Relaxed crystal structures

TbMgPb (I4/mmm), relaxed in r2SCAN:
{"group": "I4/mmm", "cell": {"a": 4.44, "c": 16.035}, "sites": [["Tb", "4e", 0, 0, 0.165], ["Mg", "4c", 0, 0.5, 0], ["Pb", "4e", 0, 0, 0.363]]}

CsPbBi (Pnma), relaxed in r2SCAN:
{"group": "Pnma", "cell": {"a": 10.57, "b": 8.251, "c": 13.368}, "sites": [["Cs", "4c", 0.0308, 0.25, 0.6776], ["Cs", "4c", 0.8216, 0.25, 0.0776], ["Bi", "4c", 0.4138, 0.25, 0.1202], ["Bi", "4c", 0.1946, 0.25, 0.967], ["Pb", "8d", 0.1678, 0.0645, 0.1631]]}

CsPbBi (Pnma), relaxed in r2SCAN:
{"group": "Pnma", "cell": {"a": 11.702, "b": 7.766, "c": 13.447}, "sites": [["Cs", "4c", 0.0154, 0.25, 0.6994], ["Cs", "4c", 0.8793, 0.25, 0.0969], ["Pb", "4c", 0.4216, 0.25, 0.0915], ["Pb", "4c", 0.2109, 0.25, 0.9562], ["Bi", "8d", 0.2043, 0.0569, 0.1552]]}

CsPbBi (P212121), relaxed in r2SCAN:
{"group": "P2_12_12_1", "cell": {"a": 10.724, "b": 7.683, "c": 14.072}, "sites": [["Cs", "4a", 0.0465, 0.2489, 0.9188], ["Cs", "4a", 0.753, 0.2434, 0.3831], ["Bi", "4a", 0.3716, 0.25, 0.3436], ["Pb", "4a", 0.1852, 0.2414, 0.1761], ["Pb", "4a", 0.119, 0.05, 0.3577], ["Bi", "4a", 0.1243, 0.4543, 0.3504]]}

RbPbBi (Pnma), relaxed in r2SCAN:
{"group": "Pnma", "cell": {"a": 10.346, "b": 7.918, "c": 12.866}, "sites": [["Rb", "4c", 0.0304, 0.25, 0.6747], ["Rb", "4c", 0.8325, 0.25, 0.0786], ["Bi", "4c", 0.4239, 0.25, 0.121], ["Bi", "4c", 0.1974, 0.25, 0.9609], ["Pb", "8d", 0.172, 0.056, 0.1652]]}

CsPbSn (I-42m), relaxed in r2SCAN:
{"group": "I-42m", "cell": {"a": 10.567, "c": 10.398}, "sites": [["Cs", "8g", 0.3067, 0, 0.5], ["Pb", "8i", 0.1117, 0.1117, 0.2116], ["Sn", "8i", 0.1423, 0.1423, 0.9183]]}

CsPbBi (Cmc21), no spin, relaxed in r2SCAN:
{"group": "Cmc2_1", "cell": {"a": 7.295, "b": 12.329, "c": 11.895}, "sites": [["Cs", "4a", 0, 0.3258, 0.066], ["Cs", "4a", 0, 0.339, 0.442], ["Bi", "4a", 0, -0.0206, 0.032], ["Bi", "4a", 0, 0.847, 0.2537], ["Pb", "8b", 0.2116, 0.0638, 0.2465]]}
